Relaxed structures from a DFT study of the gas-phase protolysis Rh(CH2CHCH2)3 + HCl → Rh(CH2CHCH2)2Cl + CH3CHCH2

They can include metastable forms and fragments. Learned potentials proposed many of the starting structures.

The products' complex (9 C, 1 Cl, 16 H and 1 Rh atoms, singlet), relaxed in ωB97X-D3(BJ):
27
pbc="F F F"
Rh -0.454 0.094 -0.015
C -0.036 0.916 1.913
H 0.565 0.181 2.455
H 0.331 1.943 2.008
C -1.444 0.737 1.771
H -2.059 1.628 1.617
C -2.002 -0.513 1.447
H -3.032 -0.537 1.082
H -1.645 -1.44 1.894
C 2.056 -1.627 -1.282
H 1.234 -1.985 -1.917
H 2.757 -2.462 -1.109
C 1.537 -1.165 0.055
H 2.199 -0.516 0.64
C 0.515 -1.809 0.717
H 0.448 -1.757 1.804
H -0.03 -2.619 0.226
C -1.499 1.694 -0.995
H -2.198 2.318 -0.431
H -1.91 1.202 -1.879
C -0.118 2.015 -0.935
H 0.228 2.783 -0.235
C 0.819 1.14 -1.505
H 0.568 0.566 -2.401
H 1.88 1.314 -1.308
Cl -1.318 -1.26 -1.803
H 2.609 -0.841 -1.814
